Relaxed crystal structures

Mo3C2 (R-3c), relaxed in PBEsol:
{"group": "R-3c", "cell": {"a": 5.132, "c": 15.099}, "sites": [["Mo", "18e", 0.3232, 0, 0.25], ["C", "12c", 0, 0, 0.1602]]}
